Relaxed structures from a DFT study of Ga at the Σ9 (221)[1-10] symmetric tilt grain boundary in fcc Al

They can include metastable forms and reference structures, such as a clean host or a free molecule. Learned potentials proposed many of the starting structures, and made any amorphous part.

A periodic cell (Al159Ga), relaxed in r2SCAN with the first 24 atoms held:
160
Lattice="5.6493 8.4739 0 -5.6493 8.4739 0 0 0 27.4656" pbc="T T T"
Al -1.412 5.202 0.599
Al 1.412 5.202 0.599
Al -1.412 13.676 0.599
Al 1.412 13.676 0.599
Al -2.824 7.484 1.236
Al 0 7.484 1.236
Al 2.824 7.484 1.236
Al 0 15.958 1.236
Al -4.237 9.915 1.793
Al -1.412 9.915 1.793
Al 1.412 9.915 1.793
Al 4.237 9.915 1.793
Al -2.824 5.678 25.673
Al 0 5.678 25.673
Al 2.824 5.678 25.673
Al 0 14.152 25.673
Al -1.412 3.247 26.23
Al 1.412 3.247 26.23
Al -1.412 11.721 26.23
Al 1.412 11.721 26.23
Al 0 0.965 26.867
Al -2.825 9.439 26.867
Al 0 9.439 26.867
Al 2.825 9.439 26.867
Al -0.002 3.745 2.509
Al -2.826 12.219 2.508
Al -0.001 12.219 2.509
Al 2.824 12.219 2.51
Al -1.413 6.107 3.245
Al 1.411 6.108 3.244
Al -1.414 14.584 3.243
Al 1.412 14.582 3.244
Al -0.003 0.017 3.841
Al -2.827 8.491 3.841
Al -0.002 8.491 3.841
Al 2.823 8.492 3.841
Al -1.415 2.346 4.526
Al 1.409 2.346 4.525
Al -1.416 10.82 4.522
Al 1.408 10.82 4.525
Al -2.829 4.692 5.2
Al -0.002 4.692 5.2
Al 2.822 4.693 5.196
Al -0.004 13.168 5.196
Al -4.243 7.074 5.859
Al -1.419 7.073 5.859
Al 1.405 7.074 5.859
Al 4.231 7.075 5.859
Al -0.008 0.947 6.525
Al -2.833 9.421 6.522
Al -0.008 9.422 6.522
Al 2.815 9.421 6.525
Al -1.421 3.296 7.2
Al 1.406 3.299 7.201
Al -1.421 11.771 7.19
Al 1.401 11.773 7.201
Al -2.834 5.647 7.859
Al -0.011 5.648 7.859
Al 2.81 5.649 7.854
Al -0.007 14.124 7.854
Al -4.249 8.027 8.52
Al -1.426 8.028 8.52
Al 1.397 8.026 8.521
Al 4.223 8.021 8.523
Al -0.015 1.898 9.198
Al -2.841 10.371 9.196
Al -0.01 10.371 9.196
Al 2.812 10.371 9.199
Al -1.427 4.231 9.88
Al 1.39 4.23 9.882
Ga -1.426 12.703 9.895
Al 1.406 12.706 9.882
Al -2.84 6.613 10.476
Al -0.019 6.613 10.476
Al 2.802 6.617 10.479
Al -0.012 15.091 10.478
Al -4.255 8.974 11.211
Al -1.429 8.979 11.211
Al 1.397 8.975 11.211
Al 4.22 8.976 11.216
Al -0.017 2.811 11.923
Al -2.847 11.275 11.936
Al -0.009 11.274 11.938
Al 2.81 11.283 11.923
Al -1.43 5.234 12.495
Al 1.397 5.231 12.496
Al -1.429 13.713 12.504
Al 1.392 13.706 12.495
Al -2.846 7.511 13.116
Al -0.019 7.51 13.116
Al 2.806 7.513 13.118
Al -0.02 15.989 13.118
Al -1.422 3.261 14.32
Al 1.398 3.26 14.323
Al -1.422 11.735 14.316
Al 1.408 11.735 14.323
Al -0.012 0.977 14.964
Al -2.836 9.452 14.957
Al -0.011 9.452 14.957
Al 2.814 9.451 14.963
Al -4.251 7.02 15.506
Al -1.427 7.02 15.505
Al 1.397 7.019 15.506
Al 4.222 7.017 15.504
Al -2.835 4.717 16.232
Al -0.012 4.717 16.232
Al 2.814 4.716 16.23
Al -0.011 13.19 16.23
Al -1.424 2.353 16.973
Al 1.401 2.353 16.972
Al -1.424 10.826 16.97
Al 1.4 10.826 16.971
Al -2.835 8.447 17.563
Al -0.01 8.446 17.563
Al 2.815 8.447 17.565
Al -0.01 16.921 17.566
Al -1.421 6.115 18.249
Al 1.404 6.114 18.249
Al -1.421 14.588 18.248
Al 1.404 14.588 18.249
Al -0.01 3.773 18.926
Al -2.835 12.247 18.925
Al -0.01 12.247 18.925
Al 2.814 12.246 18.926
Al -4.245 9.872 19.594
Al -1.421 9.872 19.593
Al 1.404 9.872 19.594
Al 4.228 9.872 19.595
Al -2.831 7.524 20.255
Al -0.007 7.524 20.255
Al 2.818 7.523 20.256
Al -0.007 15.997 20.256
Al -1.418 5.175 20.93
Al 1.407 5.175 20.929
Al -1.418 13.649 20.93
Al 1.407 13.649 20.929
Al -0.004 2.825 21.591
Al -2.828 11.299 21.59
Al -0.003 11.3 21.591
Al 2.821 11.299 21.591
Al -4.239 8.926 22.261
Al -1.414 8.926 22.261
Al 1.41 8.926 22.261
Al 4.235 8.926 22.261
Al -2.829 6.584 22.935
Al -0.004 6.583 22.935
Al 2.821 6.584 22.935
Al -0.004 15.058 22.935
Al -1.415 4.25 23.62
Al 1.41 4.25 23.621
Al -1.414 12.724 23.62
Al 1.41 12.724 23.62
Al 0 1.872 24.216
Al -2.824 10.346 24.216
Al 0 10.346 24.216
Al 2.825 10.346 24.216
Al -4.238 7.982 24.954
Al -1.414 7.983 24.954
Al 1.411 7.983 24.954
Al 4.236 7.983 24.954

A slab (Al160Ga), relaxed in r2SCAN with the first 24 atoms held:
161
Lattice="5.6493 8.4739 0 -5.6493 8.4739 0 0 0 38.99" pbc="T T F"
Al -2.827 5.669 17.709
Al -0.002 5.669 17.709
Al 2.822 5.669 17.709
Al -0.002 14.143 17.709
Al -1.415 3.232 18.261
Al 1.41 3.232 18.261
Al -1.415 11.706 18.261
Al 1.41 11.706 18.261
Al -0.002 0.945 18.905
Al -2.827 9.419 18.905
Al -0.002 9.419 18.905
Al 2.822 9.419 18.905
Al -1.415 5.182 20.089
Al 1.41 5.182 20.089
Al -1.415 13.656 20.089
Al 1.41 13.656 20.089
Al -2.827 7.469 20.733
Al -0.002 7.469 20.733
Al 2.822 7.469 20.733
Al -0.002 15.943 20.733
Al -4.239 9.906 21.285
Al -1.415 9.906 21.285
Al 1.41 9.906 21.285
Al 4.234 9.906 21.285
Al -1.43 3.164 6.328
Al 1.394 3.166 6.328
Al -1.431 11.639 6.329
Al 1.394 11.637 6.328
Al -0.018 0.862 6.948
Al -2.844 9.337 6.949
Al -0.02 9.337 6.95
Al 2.806 9.337 6.952
Al -4.252 7.045 7.575
Al -1.428 7.046 7.575
Al 1.398 7.046 7.576
Al 4.223 7.045 7.576
Al -2.838 4.735 8.173
Al -0.013 4.736 8.172
Al 2.811 4.736 8.172
Al -0.013 13.208 8.174
Al -1.428 2.355 8.955
Al 1.396 2.355 8.954
Al -1.429 10.829 8.955
Al 1.396 10.829 8.955
Al -2.836 8.474 9.607
Al -0.011 8.475 9.609
Al 2.814 8.474 9.61
Al 5.639 8.474 9.607
Al -1.421 6.114 10.247
Al 1.404 6.115 10.245
Al -1.421 14.589 10.245
Al 1.404 14.588 10.245
Al -0.009 3.773 10.909
Al -2.834 12.247 10.908
Al -0.009 12.247 10.908
Al 2.815 12.246 10.909
Al -4.248 9.881 11.625
Al -1.425 9.882 11.625
Al 1.4 9.883 11.626
Al 4.225 9.882 11.627
Al -2.833 7.514 12.271
Al -0.007 7.516 12.272
Al 2.818 7.517 12.272
Al -0.008 15.989 12.271
Al -1.419 5.165 12.944
Al 1.406 5.165 12.943
Al -1.419 13.639 12.942
Al 1.405 13.638 12.942
Al -0.002 2.831 13.627
Al -2.827 11.305 13.626
Al -0.002 11.306 13.627
Al 2.822 11.305 13.629
Al -4.238 8.923 14.276
Al -1.414 8.923 14.277
Al 1.411 8.923 14.278
Al 4.235 8.924 14.278
Al -2.827 6.583 14.953
Al -0.003 6.584 14.953
Al 2.822 6.585 14.953
Al -0.003 15.057 14.952
Al -1.416 4.249 15.65
Al 1.41 4.248 15.649
Al -1.414 12.722 15.648
Al 1.409 12.723 15.649
Al -0.003 1.865 16.246
Al -2.827 10.338 16.246
Al -0.003 10.338 16.247
Al 2.821 10.338 16.246
Al -4.238 7.971 16.985
Al -1.413 7.969 16.984
Al 1.411 7.971 16.984
Al 4.235 7.97 16.984
Al -0.002 3.733 22.009
Al -2.828 12.206 22.009
Al -0.003 12.208 22.009
Al 2.822 12.209 22.009
Al -1.417 6.102 22.749
Al 1.407 6.099 22.749
Al 1.408 14.574 22.745
Al -1.417 14.576 22.75
Al -0.007 0.012 23.345
Al -2.828 8.486 23.345
Al -0.005 8.486 23.344
Al 2.819 8.486 23.345
Al -1.418 2.347 24.035
Al 1.408 2.348 24.042
Al -1.416 10.82 24.036
Al 1.408 10.823 24.04
Al -2.829 4.686 24.718
Al -0.006 4.685 24.717
Al 2.821 4.684 24.716
Al -0.005 13.159 24.716
Al -4.241 7.067 25.362
Al -1.419 7.068 25.373
Al 1.407 7.065 25.368
Al 4.232 7.069 25.373
Al -0.009 9.406 26.047
Al 2.813 9.407 26.046
Al -0.011 0.938 26.05
Al -2.834 9.411 26.05
Al -1.426 3.282 26.72
Al 1.402 3.274 26.73
Al -1.421 11.758 26.72
Al 1.401 11.768 26.729
Al -2.839 5.645 27.384
Al -0.01 5.634 27.368
Al 2.808 5.634 27.366
Al -0.016 14.119 27.382
Al -4.25 8 28.049
Al -1.417 8.008 28.067
Al 1.399 8.001 28.065
Al 4.215 8.008 28.067
Al -0.002 10.363 28.735
Al 2.802 10.363 28.733
Al -0.024 1.888 28.755
Al -2.827 10.361 28.757
Al -1.424 4.231 29.394
Al 1.397 4.199 29.423
Al -1.43 12.708 29.396
Al 1.396 12.74 29.407
Al -2.823 6.599 30.046
Al -0.007 6.583 30.021
Al 2.793 6.582 30.023
Al -0.041 15.073 30.049
Al -4.251 8.918 30.67
Al -1.386 8.981 30.77
Al 1.395 8.992 30.794
Al 4.179 8.978 30.771
Al -0.002 11.322 31.427
Al 2.789 11.322 31.426
Al -0.046 2.775 31.512
Al -2.814 11.246 31.514
Al 1.39 5.1 32.036
Al -1.431 5.126 32.054
Al -1.438 13.599 32.056
Al 1.392 13.681 32.088
Al 0.001 7.418 32.637
Al 2.778 7.419 32.64
Al -2.786 7.504 32.685
Al -0.079 15.973 32.688
Ga -4.261 9.691 33.259

A slab (Al159Ga), relaxed in r2SCAN with the first 24 atoms held:
160
Lattice="5.6493 8.4739 0 -5.6493 8.4739 0 0 0 38.99" pbc="T T F"
Al -2.827 5.669 17.709
Al -0.002 5.669 17.709
Al 2.822 5.669 17.709
Al -0.002 14.143 17.709
Al -1.415 3.232 18.261
Al 1.41 3.232 18.261
Al -1.415 11.706 18.261
Al 1.41 11.706 18.261
Al -0.002 0.945 18.905
Al -2.827 9.419 18.905
Al -0.002 9.419 18.905
Al 2.822 9.419 18.905
Al -1.415 5.182 20.089
Al 1.41 5.182 20.089
Al -1.415 13.656 20.089
Al 1.41 13.656 20.089
Al -2.827 7.469 20.733
Al -0.002 7.469 20.733
Al 2.822 7.469 20.733
Al -0.002 15.943 20.733
Al -4.239 9.906 21.285
Al -1.415 9.906 21.285
Al 1.41 9.906 21.285
Al 4.234 9.906 21.285
Ga 2.798 5.453 5.731
Al 1.331 3.261 6.304
Al -1.377 11.741 6.307
Al -1.461 3.183 6.356
Al 1.411 11.657 6.357
Al -0.027 0.889 6.94
Al -2.847 9.445 6.903
Al -0.022 9.363 6.94
Al 2.8 9.338 6.96
Al 1.365 7.012 7.481
Al 4.245 7.009 7.482
Al -4.241 7.085 7.567
Al -1.45 7.086 7.568
Al -0.06 4.741 8.223
Al -2.844 4.756 8.201
Al 0.023 13.218 8.224
Al 2.808 4.68 8.321
Al 1.369 2.362 8.945
Al -1.413 10.836 8.947
Al -1.446 2.346 8.973
Al 1.403 10.82 8.974
Al 2.807 8.437 9.572
Al -2.843 8.503 9.587
Al -0.014 8.468 9.6
Al 5.63 8.471 9.599
Al 1.387 6.125 10.237
Al -1.416 14.597 10.236
Al -1.437 6.125 10.262
Al 1.408 14.6 10.26
Al -0.023 3.772 10.928
Al -2.84 12.237 10.945
Al -0.007 12.245 10.927
Al 2.809 12.238 10.931
Al -4.254 9.884 11.612
Al -1.428 9.883 11.611
Al 1.4 9.872 11.627
Al 4.219 9.872 11.629
Al -2.837 7.532 12.265
Al -0.014 7.519 12.274
Al 2.812 7.511 12.263
Al -0.011 15.995 12.274
Al -1.425 5.17 12.949
Al 1.4 5.176 12.944
Al -1.424 13.648 12.942
Al 1.402 13.643 12.947
Al -0.006 2.833 13.621
Al -2.83 11.305 13.632
Al -0.009 11.306 13.622
Al 2.818 11.302 13.626
Al -4.243 8.924 14.278
Al -1.418 8.924 14.277
Al 1.405 8.923 14.278
Al 4.231 8.923 14.278
Al -2.83 6.586 14.955
Al -0.006 6.584 14.959
Al 2.819 6.585 14.952
Al -0.006 15.057 14.958
Al 1.406 4.248 15.648
Al -1.417 12.722 15.648
Al -1.417 4.249 15.651
Al 1.405 12.722 15.65
Al -0.006 1.865 16.244
Al -2.83 10.338 16.249
Al -0.005 10.339 16.246
Al 2.819 10.336 16.246
Al -4.241 7.971 16.983
Al -1.415 7.972 16.985
Al 1.41 7.97 16.985
Al 4.234 7.969 16.985
Al 0.002 3.733 22.004
Al -2.825 12.211 22.012
Al -0.002 12.21 22.011
Al 2.824 12.21 22.007
Al -1.414 6.099 22.745
Al 1.412 6.104 22.75
Al 1.411 14.574 22.747
Al -1.414 14.578 22.75
Al 0 0.009 23.347
Al -2.826 8.482 23.341
Al 0 8.485 23.346
Al 2.826 8.482 23.35
Al -1.411 2.345 24.037
Al 1.413 2.345 24.043
Al -1.413 10.818 24.04
Al 1.413 10.819 24.036
Al -2.82 4.682 24.712
Al 0.006 4.683 24.711
Al 2.828 4.689 24.728
Al 0.001 13.159 24.712
Al -4.238 7.069 25.362
Al -1.407 7.068 25.362
Al 1.417 7.067 25.378
Al 4.238 7.067 25.378
Al -2.826 9.405 26.047
Al 2.822 9.401 26.047
Al -0.001 0.93 26.055
Al 0.001 9.405 26.055
Al -1.408 3.27 26.718
Al 1.414 3.282 26.727
Al 1.407 11.746 26.717
Al -1.414 11.755 26.726
Al -2.825 5.64 27.34
Al 0.008 5.641 27.361
Al 2.823 5.659 27.407
Al -0.01 14.115 27.362
Al -4.239 8.005 28.069
Al -1.408 8.006 28.069
Al 1.415 8.013 28.093
Al 4.238 8.013 28.093
Al -2.825 10.348 28.729
Al 2.826 10.34 28.747
Al -0.004 1.871 28.766
Al 0.007 10.344 28.766
Al -1.407 4.224 29.35
Al 1.413 12.698 29.35
Al 1.42 4.241 29.392
Al -1.417 12.715 29.393
Al -2.825 6.572 29.98
Al -0.009 6.583 30.022
Al 0.006 15.058 30.021
Al 2.823 6.637 30.123
Al -4.225 8.962 30.787
Al -1.425 8.959 30.788
Al 1.413 8.934 30.895
Al 4.239 8.937 30.897
Al 0.02 2.82 31.415
Al -2.826 11.285 31.408
Al -0.022 11.292 31.414
Al 2.824 11.256 31.393
Al -1.43 5.078 31.971
Al 1.427 13.552 31.971
Al 1.419 5.172 32.059
Al -1.42 13.642 32.061
Al -2.824 7.363 32.606
Al -0.082 7.378 32.655
Al 0.084 15.855 32.654

A slab (Al159Ga), relaxed in r2SCAN with the first 24 atoms held:
160
Lattice="5.6493 8.4739 0 -5.6493 8.4739 0 0 0 38.99" pbc="T T F"
Al -2.827 5.669 17.709
Al -0.002 5.669 17.709
Al 2.822 5.669 17.709
Al -0.002 14.143 17.709
Al -1.415 3.232 18.261
Al 1.41 3.232 18.261
Al -1.415 11.706 18.261
Al 1.41 11.706 18.261
Al -0.002 0.945 18.905
Al -2.827 9.419 18.905
Al -0.002 9.419 18.905
Al 2.822 9.419 18.905
Al -1.415 5.182 20.089
Al 1.41 5.182 20.089
Al -1.415 13.656 20.089
Al 1.41 13.656 20.089
Al -2.827 7.469 20.733
Al -0.002 7.469 20.733
Al 2.822 7.469 20.733
Al -0.002 15.943 20.733
Al -4.239 9.906 21.285
Al -1.415 9.906 21.285
Al 1.41 9.906 21.285
Al 4.234 9.906 21.285
Al -1.431 3.165 6.33
Al 1.394 3.166 6.329
Al -1.431 11.639 6.329
Al 1.394 11.64 6.33
Al -0.019 0.864 6.953
Al -2.844 9.338 6.953
Al -0.02 9.338 6.953
Al 2.805 9.338 6.953
Al -4.252 7.047 7.58
Al -1.428 7.047 7.58
Al 1.397 7.047 7.58
Al 4.222 7.047 7.579
Al -2.838 4.736 8.174
Al -0.014 4.736 8.174
Al 2.811 4.736 8.174
Al -0.014 13.21 8.174
Al -1.429 2.357 8.957
Al 1.395 2.357 8.957
Al -1.429 10.831 8.957
Al 1.395 10.831 8.957
Al -2.837 8.476 9.611
Al -0.012 8.476 9.611
Al 2.813 8.476 9.611
Al 5.637 8.476 9.611
Al -1.422 6.115 10.248
Al 1.403 6.115 10.248
Al -1.422 14.589 10.247
Al 1.403 14.589 10.248
Al -0.01 3.774 10.909
Al -2.835 12.248 10.909
Al -0.01 12.248 10.909
Al 2.814 12.248 10.909
Al -4.25 9.883 11.627
Al -1.425 9.884 11.627
Al 1.399 9.883 11.627
Al 4.224 9.883 11.627
Al -2.833 7.516 12.273
Al -0.008 7.516 12.273
Al 2.817 7.516 12.273
Al -0.008 15.99 12.273
Al -1.42 5.166 12.944
Al 1.405 5.166 12.944
Al -1.42 13.64 12.944
Al 1.405 13.639 12.944
Al -0.003 2.833 13.628
Al -2.828 11.307 13.628
Al -0.004 11.307 13.628
Al 2.821 11.307 13.627
Al -4.239 8.923 14.278
Al -1.415 8.923 14.278
Al 1.41 8.923 14.278
Al 4.235 8.923 14.278
Al -2.827 6.584 14.954
Al -0.003 6.584 14.953
Al 2.822 6.584 14.953
Al -0.003 15.058 14.953
Al -1.416 4.249 15.65
Al 1.409 4.249 15.649
Al -1.416 12.723 15.65
Al 1.409 12.723 15.649
Al -0.004 1.865 16.247
Al -2.829 10.339 16.247
Al -0.004 10.339 16.247
Al 2.821 10.339 16.246
Al -4.239 7.97 16.985
Al -1.414 7.97 16.986
Al 1.411 7.97 16.985
Al 4.235 7.97 16.985
Al -0.002 3.733 22.008
Al -2.827 12.207 22.009
Al -0.002 12.207 22.009
Al 2.823 12.207 22.008
Al -1.417 6.101 22.747
Al 1.408 6.102 22.748
Al -1.417 14.575 22.748
Al 1.408 14.575 22.747
Al -0.004 0.012 23.345
Al -2.828 8.486 23.345
Al -0.004 8.486 23.345
Al 2.821 8.486 23.345
Al -1.415 2.347 24.041
Al 1.41 2.347 24.041
Al -1.415 10.821 24.041
Al 1.41 10.821 24.04
Al -2.827 4.686 24.715
Al -0.001 4.685 24.715
Al 2.823 4.686 24.717
Al -0.003 13.16 24.715
Al -4.241 7.069 25.365
Al -1.414 7.068 25.365
Al 1.41 7.069 25.367
Al 4.233 7.07 25.367
Al -2.832 9.402 26.05
Al -0.008 0.928 26.052
Al -0.007 9.402 26.051
Al 2.817 9.402 26.052
Al -1.419 3.278 26.721
Al 1.405 3.278 26.721
Al -1.42 11.752 26.721
Al 1.403 11.752 26.72
Al -2.836 5.643 27.362
Al -0.01 5.644 27.365
Al 2.812 5.647 27.369
Al -0.014 14.12 27.366
Al -4.245 8.008 28.081
Al -1.422 8.008 28.082
Al 1.403 8.009 28.089
Al 4.226 8.01 28.088
Al -0.01 1.876 28.749
Al -0.009 10.35 28.749
Al 2.815 10.348 28.747
Al -2.834 10.353 28.745
Al -1.423 4.234 29.377
Al 1.402 4.24 29.384
Al -1.425 12.715 29.383
Al 1.402 12.709 29.377
Al -2.84 6.589 30.03
Al -0.019 6.59 30.033
Al -0.012 15.066 30.033
Al 2.809 6.598 30.05
Al -4.248 8.97 30.815
Al -1.427 8.97 30.816
Al 1.4 8.964 30.832
Al 4.224 8.965 30.83
Al -0.014 2.806 31.414
Al -2.839 11.284 31.413
Al -0.015 11.28 31.413
Al 2.81 11.28 31.409
Al -1.431 5.093 32.033
Al 1.389 5.104 32.04
Al -1.426 13.579 32.038
Al 1.394 13.57 32.031
Al -2.842 7.395 32.656
Al -0.039 7.396 32.664
Ga 2.809 7.394 32.714
Al 0.006 15.874 32.664

A slab (Al159Ga), relaxed in r2SCAN with the first 24 atoms held:
160
Lattice="5.6493 8.4739 0 -5.6493 8.4739 0 0 0 38.99" pbc="T T F"
Al -2.827 5.669 17.709
Al -0.002 5.669 17.709
Al 2.822 5.669 17.709
Al -0.002 14.143 17.709
Al -1.415 3.232 18.261
Al 1.41 3.232 18.261
Al -1.415 11.706 18.261
Al 1.41 11.706 18.261
Al -0.002 0.945 18.905
Al -2.827 9.419 18.905
Al -0.002 9.419 18.905
Al 2.822 9.419 18.905
Al -1.415 5.182 20.089
Al 1.41 5.182 20.089
Al -1.415 13.656 20.089
Al 1.41 13.656 20.089
Al -2.827 7.469 20.733
Al -0.002 7.469 20.733
Al 2.822 7.469 20.733
Al -0.002 15.943 20.733
Al -4.239 9.906 21.285
Al -1.415 9.906 21.285
Al 1.41 9.906 21.285
Al 4.234 9.906 21.285
Al -1.431 3.165 6.33
Al 1.394 3.165 6.33
Al -1.431 11.639 6.33
Al 1.394 11.639 6.33
Al -0.019 0.863 6.953
Al -2.844 9.338 6.953
Al -0.019 9.337 6.953
Al 2.805 9.337 6.953
Al -4.252 7.046 7.58
Al -1.428 7.046 7.58
Al 1.397 7.046 7.58
Al 4.222 7.046 7.579
Al -2.838 4.736 8.174
Al -0.014 4.736 8.174
Al 2.811 4.736 8.174
Al -0.014 13.21 8.174
Al -1.429 2.357 8.957
Al 1.395 2.357 8.957
Al -1.429 10.831 8.957
Al 1.395 10.831 8.957
Al -2.836 8.475 9.611
Al -0.012 8.475 9.611
Al 2.813 8.475 9.611
Al 5.638 8.475 9.611
Al -1.422 6.115 10.248
Al 1.403 6.115 10.248
Al -1.422 14.589 10.247
Al 1.403 14.589 10.248
Al -0.011 3.774 10.909
Al -2.835 12.248 10.909
Al -0.011 12.248 10.909
Al 2.814 12.248 10.909
Al -4.25 9.883 11.627
Al -1.425 9.883 11.627
Al 1.399 9.883 11.627
Al 4.224 9.883 11.627
Al -2.833 7.516 12.273
Al -0.008 7.516 12.273
Al 2.816 7.516 12.273
Al -0.008 15.99 12.273
Al -1.42 5.166 12.944
Al 1.405 5.165 12.944
Al -1.42 13.639 12.944
Al 1.405 13.639 12.944
Al -0.004 2.833 13.628
Al -2.828 11.306 13.628
Al -0.003 11.306 13.628
Al 2.821 11.307 13.628
Al -4.239 8.923 14.278
Al -1.415 8.923 14.278
Al 1.41 8.923 14.278
Al 4.234 8.923 14.278
Al -2.828 6.584 14.954
Al -0.003 6.584 14.953
Al 2.821 6.584 14.953
Al -0.003 15.058 14.953
Al -1.416 4.249 15.65
Al 1.409 4.249 15.649
Al -1.416 12.723 15.649
Al 1.409 12.723 15.65
Al -0.004 1.865 16.247
Al -2.829 10.339 16.246
Al -0.004 10.339 16.247
Al 2.821 10.338 16.246
Al -4.238 7.97 16.985
Al -1.414 7.97 16.986
Al 1.411 7.97 16.985
Al 4.235 7.97 16.986
Al -0.002 3.733 22.009
Al -2.826 12.207 22.008
Al -0.002 12.207 22.009
Al 2.822 12.207 22.008
Al -1.416 6.101 22.747
Al 1.408 6.102 22.748
Al -1.417 14.576 22.747
Al 1.408 14.576 22.748
Al -0.003 0.012 23.344
Al -2.828 8.486 23.345
Al -0.004 8.486 23.344
Al 2.821 8.486 23.345
Al -1.415 2.346 24.041
Al 1.409 2.347 24.041
Al -1.416 10.821 24.041
Al 1.409 10.82 24.041
Al -2.827 4.684 24.715
Al -0.003 4.686 24.716
Al 2.822 4.686 24.715
Al -0.002 13.159 24.716
Al -4.24 7.069 25.366
Al -1.415 7.069 25.366
Al 1.409 7.069 25.367
Al 4.234 7.069 25.367
Al -0.007 0.927 26.051
Al -2.832 9.403 26.053
Al -0.007 9.401 26.05
Al 2.818 9.4 26.052
Al -1.42 3.277 26.721
Al 1.405 3.278 26.722
Al -1.421 11.752 26.721
Al 1.404 11.751 26.721
Al -2.838 5.646 27.363
Al -0.013 5.645 27.367
Al 2.812 5.644 27.365
Al -0.012 14.12 27.366
Al -4.246 8.011 28.083
Al -1.423 8.011 28.084
Al 1.403 8.009 28.087
Al 4.228 8.009 28.088
Al -0.007 1.876 28.747
Al 2.816 10.348 28.747
Al -0.01 10.35 28.747
Al -2.834 10.353 28.753
Al -1.425 4.237 29.38
Al 1.403 4.234 29.383
Al -1.424 12.707 29.382
Al 1.404 12.711 29.379
Al -2.84 6.592 30.033
Al -0.017 6.591 30.037
Al 2.809 6.586 30.035
Al -0.015 15.066 30.036
Al -4.252 8.967 30.815
Al -1.422 8.97 30.819
Al 1.4 8.967 30.828
Al 4.223 8.967 30.826
Al -0.029 2.811 31.408
Al 0 11.284 31.408
Al 2.81 11.282 31.41
Ga -2.84 11.259 31.486
Al -1.432 5.101 32.04
Al 1.384 5.093 32.035
Al -1.421 13.568 32.033
Al 1.397 13.576 32.038
Al -2.842 7.401 32.662
Al -0.021 7.401 32.664
Al 2.808 7.379 32.668
Al -0.014 15.875 32.663
